Relaxed structures from a DFT study of these cases:
- the reaction Al* + F* + H(Me2amd)(g) → Al(Me2amd)* + HF(g) (Me2amd = N,N'-dimethylacetamidinate) at a top Al atom (originally bonded to 4 F and 2 O) on amorphous AlOF
- the reaction Al(Me2amd)* + 2 F* → Al vacancy + AlF2(Me2amd)(g) (Me2amd = N,N'-dimethylacetamidinate) at a top Al atom (originally bonded to 4 F and 2 O) on amorphous AlOF
- the reaction Al* + 3 F* → Al vacancy + AlF3(g) at a top Al atom (originally bonded to 4 F and 2 O) on amorphous AlOF
- the reaction Al* + 3 F* + H(Me2amd)(g) → Al vacancy + AlF2(Me2amd)(g) + HF(g) (Me2amd = N,N'-dimethylacetamidinate) at a top Al atom (originally bonded to 4 F and 2 O) on amorphous AlOF
- the vacancy left by removing a top Al atom (originally bonded to 4 F and 2 O) and 3 F on amorphous AlOF
- a top Al atom (originally bonded to 4 F and 2 O) carrying 1 Me2amd (the surface has 1 F fewer; Me2amd = N,N'-dimethylacetamidinate) on amorphous AlOF

They can include metastable forms and reference structures, such as a clean host or a free molecule. Learned potentials proposed many of the starting structures, and made any amorphous part.

A slab (Al36C4F35H9N2O36), relaxed in r2SCAN+rVV10 with the first 50 atoms held:
122
Lattice="11.8 0 0 0 11.8 0 0 0 30" pbc="T T F"
F 10.697 7.894 6
F 9.956 0.698 6.312
F 0.081 10.541 6.388
F 7.578 2.884 6.626
F 10.168 3.12 6.922
Al 11.182 9.065 7.038
F 0.736 4.896 7.112
F 4.406 11.67 7.09
F 0.494 1.266 7.216
F 5.581 4.692 7.21
Al 8.903 1.732 7.39
Al 10.992 11.716 7.613
F 3.149 5.864 7.743
O 7.801 0.434 7.751
O 10.007 10.14 7.834
Al 11.315 3.894 7.93
F 7.989 8.231 7.868
F 2.638 10.022 7.952
Al 6.657 3.512 8.078
O 0.449 8.503 8.326
O 5.63 2.116 8.474
Al 1.987 4.706 8.517
Al 3.735 11.307 8.586
O 10.121 1.186 8.706
Al 4.669 5.369 8.722
Al 6.506 0.613 8.793
F 8.25 3.054 8.789
O 0.904 3.211 8.783
F 10.396 4.955 8.819
Al 1.187 1.349 8.881
O 0.516 11.398 8.9
O 2.969 1.115 9.017
O 3.532 3.892 8.958
O 5.281 7.063 9.12
Al 8.951 9.459 9.069
Al 6.886 7.761 9.151
Al 1.305 9.852 9.228
F 1.041 6.029 9.378
O 5.343 11.234 9.398
Al 4.187 2.355 9.492
O 6.14 4.533 9.494
Al 11.675 7.544 9.806
O 9.956 8.141 9.762
O 7.263 9.385 9.835
O 7.86 6.577 10.014
F 2.766 10.49 10.148
Al 9.255 0.782 10.188
F 3.42 5.972 10.242
F 9.342 10.8 10.253
O 7.462 0.971 10.381
F 0.751 1.481 10.605
O 0.737 8.885 10.706
Al 6.967 5.272 10.898
Al 4.459 7.222 10.943
Al 5.988 10.316 10.853
Al 9.266 7.071 11.045
O 4.945 2.026 11.067
O 5.002 8.886 11.133
O 10.976 6.389 11.179
Al 6.684 2.093 11.52
F 2.346 3.47 11.508
O 10.031 1.255 11.614
O 5.57 6.005 11.746
F 11.714 3.52 11.845
O 7.405 3.698 11.752
O 4.72 11.143 12.025
F 2.635 1.106 12.102
F 7.339 10.436 12.116
Al 1.106 2.152 12.167
Al 11.612 5.219 12.302
O 3.229 7.785 12.25
O 9.02 8.292 12.297
O 8.239 5.952 12.364
Al 0.548 9.409 12.369
Al 3.789 9.593 12.375
Al 4.479 1.028 12.584
O 10.828 10.278 12.75
O 2.065 10.242 12.845
Al 10.552 0.277 12.908
O 1.42 5.451 12.951
O 6.316 1.322 13.082
Al 2.8 4.178 13.1
Al 8.938 9.93 13.051
O 0.431 0.838 13.22
Al 8.339 4.342 13.17
F 0.666 7.914 13.25
F 4.02 2.876 13.284
F 10.265 4.861 13.365
Al 5.473 6.011 13.517
Al 2.37 6.885 13.498
Al 8.019 7.468 13.539
F 1.611 3.01 13.745
O 3.791 5.512 13.712
O 8.97 11.658 13.691
O 6.237 7.529 13.835
F 8.74 2.899 13.943
Al 1.853 11.681 13.874
F 4.576 9.418 13.994
F 3.525 0.479 14.136
Al 7.425 0.547 14.251
H 5.647 3.223 14.322
O 8.036 9.108 14.357
N 6.858 4.91 14.552
Al 6.246 9.163 14.729
F 6.375 10.988 14.683
C 6.086 3.776 15.137
N 8.517 6.451 15.091
F 2.404 7.393 15.075
H 10.235 7.6 15.367
F 1.335 11.261 15.383
C 7.719 5.509 15.498
F 7.581 1.252 15.746
H 6.722 3.094 15.688
H 5.281 4.143 15.778
C 9.545 7.013 15.973
F 5.98 8.783 16.32
H 10.113 6.228 16.47
H 9.1 7.683 16.71
H 8.188 3.996 16.925
C 7.745 4.996 16.895
H 6.73 4.902 17.278
H 8.306 5.658 17.544

A slab (Al36C4F35H9N2O36), relaxed in r2SCAN+rVV10 with the first 50 atoms held:
122
Lattice="11.8 0 0 0 11.8 0 0 0 30" pbc="T T F"
F 10.697 7.894 6
F 9.956 0.698 6.312
F 0.081 10.541 6.388
F 7.578 2.884 6.626
F 10.168 3.12 6.922
Al 11.182 9.065 7.038
F 0.736 4.896 7.112
F 4.406 11.67 7.09
F 0.494 1.266 7.216
F 5.581 4.692 7.21
Al 8.903 1.732 7.39
Al 10.992 11.716 7.613
F 3.149 5.864 7.743
O 7.801 0.434 7.751
O 10.007 10.14 7.834
Al 11.315 3.894 7.93
F 7.989 8.231 7.868
F 2.638 10.022 7.952
Al 6.657 3.512 8.078
O 0.449 8.503 8.326
O 5.63 2.116 8.474
Al 1.987 4.706 8.517
Al 3.735 11.307 8.586
O 10.121 1.186 8.706
Al 4.669 5.369 8.722
Al 6.506 0.613 8.793
F 8.25 3.054 8.789
O 0.904 3.211 8.783
F 10.396 4.955 8.819
Al 1.187 1.349 8.881
O 0.516 11.398 8.9
O 2.969 1.115 9.017
O 3.532 3.892 8.958
O 5.281 7.063 9.12
Al 8.951 9.459 9.069
Al 6.886 7.761 9.151
Al 1.305 9.852 9.228
F 1.041 6.029 9.378
O 5.343 11.234 9.398
Al 4.187 2.355 9.492
O 6.14 4.533 9.494
Al 11.675 7.544 9.806
O 9.956 8.141 9.762
O 7.263 9.385 9.835
O 7.86 6.577 10.014
F 2.766 10.49 10.148
Al 9.255 0.782 10.188
F 3.42 5.972 10.242
F 9.342 10.8 10.253
O 7.462 0.971 10.381
F 0.84 1.431 10.615
O 0.757 8.885 10.697
Al 5.927 10.296 10.81
Al 6.99 5.269 10.912
Al 4.429 7.246 10.878
O 4.871 8.928 10.981
O 4.948 2.054 11.071
Al 9.272 7.06 11.074
O 10.987 6.382 11.175
Al 6.697 2.148 11.504
F 2.464 3.456 11.523
O 10.104 1.265 11.564
F 0.051 3.511 11.669
O 7.494 3.711 11.704
O 5.605 6.14 11.683
O 4.706 11.163 11.994
Al 1.172 2.174 12.148
F 2.678 1.108 12.166
Al 11.611 5.155 12.248
O 3.205 7.811 12.213
Al 3.744 9.622 12.267
F 6.951 9.938 12.337
O 9.15 8.289 12.353
Al 0.647 9.389 12.36
O 8.291 5.942 12.457
Al 4.533 1.052 12.609
Al 10.624 0.289 12.844
O 2.11 10.269 12.837
O 10.985 10.284 12.819
O 1.408 5.425 12.941
O 6.326 1.314 13.041
Al 2.857 4.183 13.119
O 0.469 0.873 13.208
F 10.264 4.515 13.161
F 0.708 7.896 13.216
Al 9.257 9.829 13.23
Al 8.306 4.28 13.325
F 4.092 2.916 13.378
Al 5.476 6.059 13.428
Al 2.366 6.873 13.46
O 9.009 11.596 13.547
F 1.64 3.02 13.735
O 3.783 5.596 13.653
Al 8.315 7.35 13.703
F 8.472 2.521 13.764
F 6.377 4.642 13.833
F 4.709 9.334 13.835
Al 1.906 11.728 13.85
O 6.457 7.447 13.962
Al 6.483 9.321 14.011
F 3.59 0.463 14.163
Al 7.58 0.729 14.17
O 8.203 9.088 14.44
F 6.491 11 14.575
H 10.746 8.53 14.779
N 9.613 6.774 14.966
F 2.388 7.411 15.039
N 8.528 4.773 15.205
F 1.37 11.273 15.348
C 10.574 7.738 15.504
H 7.017 3.419 15.723
C 9.338 5.695 15.701
H 11.555 7.294 15.681
F 7.693 1.053 15.793
C 7.882 3.886 16.182
H 10.217 8.21 16.422
H 8.533 3.078 16.512
H 7.532 4.451 17.049
C 9.911 5.566 17.081
H 10.957 5.867 17.085
H 9.835 4.551 17.455
H 9.389 6.232 17.774

A slab (Al36C4F35H9N2O36), relaxed in r2SCAN+rVV10 with the first 50 atoms held:
122
Lattice="11.8 0 0 0 11.8 0 0 0 30" pbc="T T F"
F 10.697 7.894 6
F 9.956 0.698 6.312
F 0.081 10.541 6.388
F 7.578 2.884 6.626
F 10.168 3.12 6.922
Al 11.182 9.065 7.038
F 0.736 4.896 7.112
F 4.406 11.67 7.09
F 0.494 1.266 7.216
F 5.581 4.692 7.21
Al 8.903 1.732 7.39
Al 10.992 11.716 7.613
F 3.149 5.864 7.743
O 7.801 0.434 7.751
O 10.007 10.14 7.834
Al 11.315 3.894 7.93
F 7.989 8.231 7.868
F 2.638 10.022 7.952
Al 6.657 3.512 8.078
O 0.449 8.503 8.326
O 5.63 2.116 8.474
Al 1.987 4.706 8.517
Al 3.735 11.307 8.586
O 10.121 1.186 8.706
Al 4.669 5.369 8.722
Al 6.506 0.613 8.793
F 8.25 3.054 8.789
O 0.904 3.211 8.783
F 10.396 4.955 8.819
Al 1.187 1.349 8.881
O 0.516 11.398 8.9
O 2.969 1.115 9.017
O 3.532 3.892 8.958
O 5.281 7.063 9.12
Al 8.951 9.459 9.069
Al 6.886 7.761 9.151
Al 1.305 9.852 9.228
F 1.041 6.029 9.378
O 5.343 11.234 9.398
Al 4.187 2.355 9.492
O 6.14 4.533 9.494
Al 11.675 7.544 9.806
O 9.956 8.141 9.762
O 7.263 9.385 9.835
O 7.86 6.577 10.014
F 2.766 10.49 10.148
Al 9.255 0.782 10.188
F 3.42 5.972 10.242
F 9.342 10.8 10.253
O 7.462 0.971 10.381
F 0.753 1.479 10.605
O 0.738 8.885 10.706
Al 6.967 5.272 10.898
Al 4.46 7.222 10.944
Al 5.988 10.316 10.853
Al 9.265 7.071 11.045
O 4.945 2.026 11.068
O 5.003 8.885 11.134
O 10.976 6.389 11.178
Al 6.684 2.093 11.52
F 2.347 3.467 11.507
O 10.031 1.256 11.614
O 5.57 6.005 11.747
F 11.714 3.52 11.842
O 7.405 3.697 11.752
O 4.721 11.143 12.025
F 2.634 1.104 12.108
F 7.339 10.436 12.116
Al 1.105 2.152 12.166
Al 11.612 5.218 12.3
O 3.229 7.786 12.251
O 9.019 8.292 12.297
O 8.24 5.952 12.364
Al 0.549 9.411 12.369
Al 3.79 9.593 12.376
Al 4.481 1.027 12.585
O 10.828 10.278 12.749
O 2.067 10.242 12.845
Al 10.552 0.278 12.908
O 1.421 5.451 12.946
Al 8.938 9.931 13.05
O 6.317 1.322 13.082
Al 2.801 4.178 13.098
O 0.43 0.84 13.22
Al 8.341 4.341 13.17
F 0.667 7.915 13.248
F 4.02 2.876 13.283
F 10.266 4.86 13.363
Al 5.473 6.01 13.518
Al 2.369 6.885 13.498
Al 8.019 7.468 13.539
F 1.61 3.012 13.745
O 3.791 5.512 13.711
O 8.97 11.658 13.69
O 6.238 7.528 13.838
F 8.741 2.898 13.942
Al 1.857 11.686 13.87
F 4.577 9.419 13.995
F 3.531 0.478 14.137
Al 7.427 0.548 14.252
H 5.635 3.232 14.324
O 8.037 9.108 14.356
N 6.861 4.909 14.551
Al 6.248 9.164 14.73
F 6.378 10.989 14.685
C 6.085 3.778 15.137
N 8.519 6.451 15.091
F 2.395 7.384 15.077
H 10.228 7.612 15.365
F 1.341 11.267 15.381
C 7.727 5.503 15.496
F 7.584 1.254 15.747
H 6.721 3.088 15.68
H 5.289 4.148 15.787
C 9.548 7.015 15.971
F 5.983 8.784 16.321
H 10.125 6.232 16.46
H 9.099 7.677 16.714
H 8.209 3.974 16.901
C 7.767 4.976 16.887
H 6.757 4.881 17.284
H 8.338 5.629 17.536

A slab (Al36C4F35H9N2O36), relaxed in r2SCAN+rVV10 with the first 50 atoms held:
122
Lattice="11.8 0 0 0 11.8 0 0 0 30" pbc="T T F"
F 10.697 7.894 6
F 9.956 0.698 6.312
F 0.081 10.541 6.388
F 7.578 2.884 6.626
F 10.168 3.12 6.922
Al 11.182 9.065 7.038
F 0.736 4.896 7.112
F 4.406 11.67 7.09
F 0.494 1.266 7.216
F 5.581 4.692 7.21
Al 8.903 1.732 7.39
Al 10.992 11.716 7.613
F 3.149 5.864 7.743
O 7.801 0.434 7.751
O 10.007 10.14 7.834
Al 11.315 3.894 7.93
F 7.989 8.231 7.868
F 2.638 10.022 7.952
Al 6.657 3.512 8.078
O 0.449 8.503 8.326
O 5.63 2.116 8.474
Al 1.987 4.706 8.517
Al 3.735 11.307 8.586
O 10.121 1.186 8.706
Al 4.669 5.369 8.722
Al 6.506 0.613 8.793
F 8.25 3.054 8.789
O 0.904 3.211 8.783
F 10.396 4.955 8.819
Al 1.187 1.349 8.881
O 0.516 11.398 8.9
O 2.969 1.115 9.017
O 3.532 3.892 8.958
O 5.281 7.063 9.12
Al 8.951 9.459 9.069
Al 6.886 7.761 9.151
Al 1.305 9.852 9.228
F 1.041 6.029 9.378
O 5.343 11.234 9.398
Al 4.187 2.355 9.492
O 6.14 4.533 9.494
Al 11.675 7.544 9.806
O 9.956 8.141 9.762
O 7.263 9.385 9.835
O 7.86 6.577 10.014
F 2.766 10.49 10.148
Al 9.255 0.782 10.188
F 3.42 5.972 10.242
F 9.342 10.8 10.253
O 7.462 0.971 10.381
F 0.784 1.55 10.632
O 0.777 8.871 10.704
Al 5.926 10.287 10.805
Al 6.985 5.252 10.887
Al 4.453 7.224 10.897
O 4.895 8.906 10.982
O 4.905 2.006 11.062
O 11.031 6.392 11.123
Al 9.308 7.02 11.066
Al 6.639 2.075 11.514
F 2.357 3.425 11.53
O 10.111 1.228 11.572
O 7.334 3.677 11.696
O 5.607 6.07 11.697
O 4.691 11.138 11.972
F 11.662 3.663 12.082
F 2.611 1.095 12.217
Al 1.068 2.245 12.211
O 3.299 7.794 12.272
Al 3.777 9.602 12.297
F 6.974 9.946 12.342
Al 11.769 5.442 12.391
O 9.171 8.16 12.421
Al 0.69 9.347 12.382
O 8.363 5.793 12.468
Al 4.485 1.01 12.601
Al 10.614 0.223 12.841
O 1.648 5.482 12.836
O 11.008 10.22 12.83
O 2.134 10.259 12.839
O 6.258 1.217 13.029
Al 2.914 4.18 13.103
O 0.425 0.883 13.228
F 4.13 2.907 13.316
Al 8.124 4.131 13.285
F 0.81 7.88 13.269
Al 9.306 9.727 13.27
Al 5.513 6.03 13.447
F 8.362 2.334 13.471
Al 2.508 6.875 13.544
O 9.014 11.507 13.554
F 1.69 3.05 13.786
O 3.879 5.537 13.764
F 10.926 5.844 13.764
Al 8.273 7.217 13.755
O 6.425 7.473 13.841
Al 1.909 11.75 13.814
F 4.747 9.389 13.868
F 6.519 4.68 14.014
Al 6.525 9.304 13.992
Al 7.565 0.674 14.13
H 10.499 2.749 14.099
F 3.609 0.449 14.162
O 8.242 8.991 14.467
F 6.579 10.958 14.639
N 9.24 4.253 14.819
C 10.256 3.218 15.047
F 2.563 7.461 15.097
F 1.383 11.31 15.321
H 11.179 3.646 15.434
N 8.509 6.352 15.432
F 7.705 1.238 15.689
H 9.894 2.442 15.726
C 9.174 5.226 15.712
H 7.14 7.691 16.286
C 8.022 7.131 16.584
H 10.966 5.206 16.824
C 9.898 5.066 17.015
H 8.757 7.848 16.954
H 9.766 4.067 17.429
H 7.712 6.471 17.394
H 9.605 5.804 17.751

A slab (Al36C4F35H9N2O36), relaxed in r2SCAN+rVV10 with the first 50 atoms held:
122
Lattice="11.8 0 0 0 11.8 0 0 0 30" pbc="T T F"
F 10.697 7.894 6
F 9.956 0.698 6.312
F 0.081 10.541 6.388
F 7.578 2.884 6.626
F 10.168 3.12 6.922
Al 11.182 9.065 7.038
F 0.736 4.896 7.112
F 4.406 11.67 7.09
F 0.494 1.266 7.216
F 5.581 4.692 7.21
Al 8.903 1.732 7.39
Al 10.992 11.716 7.613
F 3.149 5.864 7.743
O 7.801 0.434 7.751
O 10.007 10.14 7.834
Al 11.315 3.894 7.93
F 7.989 8.231 7.868
F 2.638 10.022 7.952
Al 6.657 3.512 8.078
O 0.449 8.503 8.326
O 5.63 2.116 8.474
Al 1.987 4.706 8.517
Al 3.735 11.307 8.586
O 10.121 1.186 8.706
Al 4.669 5.369 8.722
Al 6.506 0.613 8.793
F 8.25 3.054 8.789
O 0.904 3.211 8.783
F 10.396 4.955 8.819
Al 1.187 1.349 8.881
O 0.516 11.398 8.9
O 2.969 1.115 9.017
O 3.532 3.892 8.958
O 5.281 7.063 9.12
Al 8.951 9.459 9.069
Al 6.886 7.761 9.151
Al 1.305 9.852 9.228
F 1.041 6.029 9.378
O 5.343 11.234 9.398
Al 4.187 2.355 9.492
O 6.14 4.533 9.494
Al 11.675 7.544 9.806
O 9.956 8.141 9.762
O 7.263 9.385 9.835
O 7.86 6.577 10.014
F 2.766 10.49 10.148
Al 9.255 0.782 10.188
F 3.42 5.972 10.242
F 9.342 10.8 10.253
O 7.462 0.971 10.381
F 0.764 1.444 10.604
O 0.746 8.884 10.704
Al 6.997 5.256 10.925
Al 4.455 7.238 10.901
Al 5.998 10.321 10.857
Al 9.252 7.065 11.049
O 4.958 2.053 11.075
O 5.005 8.895 11.125
O 10.969 6.381 11.155
Al 6.714 2.14 11.517
F 2.377 3.425 11.517
O 10.016 1.21 11.642
O 5.555 6.044 11.697
F 11.744 3.466 11.798
O 7.512 3.688 11.803
O 4.735 11.145 12.037
F 2.662 1.087 12.12
Al 1.128 2.114 12.158
Al 11.594 5.171 12.234
O 3.229 7.779 12.232
F 7.346 10.391 12.162
O 8.172 5.977 12.314
O 9.042 8.239 12.355
Al 0.572 9.383 12.373
Al 3.806 9.58 12.371
Al 4.507 1.045 12.584
O 10.843 10.224 12.771
Al 10.575 0.203 12.898
O 1.381 5.408 12.925
O 2.088 10.217 12.866
O 6.343 1.303 13.054
Al 2.789 4.144 13.11
Al 8.953 9.844 13.105
O 0.452 0.784 13.196
F 10.21 4.749 13.21
F 0.669 7.875 13.22
F 4.062 2.891 13.353
Al 8.274 4.532 13.383
Al 5.367 5.996 13.436
Al 2.331 6.864 13.461
Al 8.04 7.364 13.606
H 10.258 2.356 13.686
F 1.604 2.965 13.745
O 3.712 5.519 13.69
O 8.985 11.585 13.722
F 6.455 4.715 13.94
Al 1.891 11.669 13.875
O 6.257 7.374 14
F 4.646 9.361 13.963
F 3.564 0.467 14.147
Al 7.406 0.452 14.168
O 8.036 9.006 14.415
N 8.56 3.155 14.643
C 9.889 2.517 14.699
F 8.597 6.07 14.674
F 6.412 10.938 14.721
Al 6.249 9.054 14.785
F 2.407 7.426 15.022
H 10.6 3.188 15.19
H 9.866 1.581 15.255
F 1.375 11.32 15.405
C 7.668 2.765 15.595
N 7.427 1.48 15.76
H 7.298 4.787 16.205
F 5.912 8.917 16.397
H 5.928 3.67 16.486
C 7.014 3.777 16.476
H 5.601 1.279 16.828
C 6.659 1.022 16.924
H 6.736 11.74 17
H 7.356 3.595 17.5
H 7.044 1.464 17.843

A slab (Al36C4F35H9N2O36), relaxed in r2SCAN+rVV10 with the first 50 atoms held:
122
Lattice="11.8 0 0 0 11.8 0 0 0 30" pbc="T T F"
F 10.697 7.894 6
F 9.956 0.698 6.312
F 0.081 10.541 6.388
F 7.578 2.884 6.626
F 10.168 3.12 6.922
Al 11.182 9.065 7.038
F 0.736 4.896 7.112
F 4.406 11.67 7.09
F 0.494 1.266 7.216
F 5.581 4.692 7.21
Al 8.903 1.732 7.39
Al 10.992 11.716 7.613
F 3.149 5.864 7.743
O 7.801 0.434 7.751
O 10.007 10.14 7.834
Al 11.315 3.894 7.93
F 7.989 8.231 7.868
F 2.638 10.022 7.952
Al 6.657 3.512 8.078
O 0.449 8.503 8.326
O 5.63 2.116 8.474
Al 1.987 4.706 8.517
Al 3.735 11.307 8.586
O 10.121 1.186 8.706
Al 4.669 5.369 8.722
Al 6.506 0.613 8.793
F 8.25 3.054 8.789
O 0.904 3.211 8.783
F 10.396 4.955 8.819
Al 1.187 1.349 8.881
O 0.516 11.398 8.9
O 2.969 1.115 9.017
O 3.532 3.892 8.958
O 5.281 7.063 9.12
Al 8.951 9.459 9.069
Al 6.886 7.761 9.151
Al 1.305 9.852 9.228
F 1.041 6.029 9.378
O 5.343 11.234 9.398
Al 4.187 2.355 9.492
O 6.14 4.533 9.494
Al 11.675 7.544 9.806
O 9.956 8.141 9.762
O 7.263 9.385 9.835
O 7.86 6.577 10.014
F 2.766 10.49 10.148
Al 9.255 0.782 10.188
F 3.42 5.972 10.242
F 9.342 10.8 10.253
O 7.462 0.971 10.381
F 0.791 1.419 10.604
O 0.77 8.873 10.701
Al 5.945 10.315 10.812
Al 6.999 5.258 10.916
Al 4.462 7.221 10.92
O 4.938 2.048 11.062
Al 9.278 7.036 11.058
O 5.002 8.885 11.118
O 10.992 6.371 11.157
Al 6.688 2.159 11.482
F 2.432 3.41 11.506
O 10.089 1.166 11.602
O 7.507 3.689 11.648
F 0.013 3.471 11.7
O 5.604 6.085 11.72
O 4.709 11.136 12.049
F 2.661 1.071 12.104
Al 1.139 2.117 12.15
Al 11.626 5.145 12.229
O 3.238 7.777 12.245
F 7.2 10.583 12.157
O 8.26 5.89 12.432
O 9.118 8.223 12.364
Al 0.697 9.333 12.378
Al 3.84 9.558 12.399
Al 4.466 1.056 12.578
Al 10.622 0.205 12.881
O 1.425 5.387 12.91
O 2.155 10.2 12.9
O 11.013 10.195 12.866
O 6.305 1.277 13.005
Al 2.826 4.127 13.098
O 0.473 0.797 13.216
F 10.308 4.613 13.203
F 0.721 7.833 13.22
Al 8.338 4.222 13.293
Al 9.303 9.691 13.299
F 4.065 2.841 13.351
Al 5.473 5.893 13.468
Al 2.389 6.814 13.47
Al 7.317 11.774 13.516
F 8.645 2.561 13.644
O 9.047 11.463 13.646
F 1.619 2.967 13.726
O 3.769 5.501 13.668
Al 8.211 7.275 13.679
F 6.36 4.453 13.79
F 4.79 9.242 13.929
Al 1.881 11.652 13.902
O 6.43 7.199 14.147
F 3.533 0.46 14.162
O 8.068 9.025 14.38
F 6.457 10.927 14.735
H 10.688 8.427 14.75
Al 6.334 8.938 14.828
N 9.469 6.734 14.995
F 2.402 7.356 15.044
N 8.494 4.679 15.197
F 1.321 11.218 15.395
C 10.413 7.71 15.529
H 7.159 3.116 15.565
C 9.222 5.642 15.728
H 11.365 7.261 15.818
C 7.947 3.65 16.089
H 8.703 2.917 16.383
H 10.01 8.275 16.374
F 5.988 8.841 16.435
H 7.506 4.092 16.984
C 9.772 5.558 17.12
H 10.861 5.628 17.083
H 9.51 4.633 17.617
H 9.424 6.399 17.723
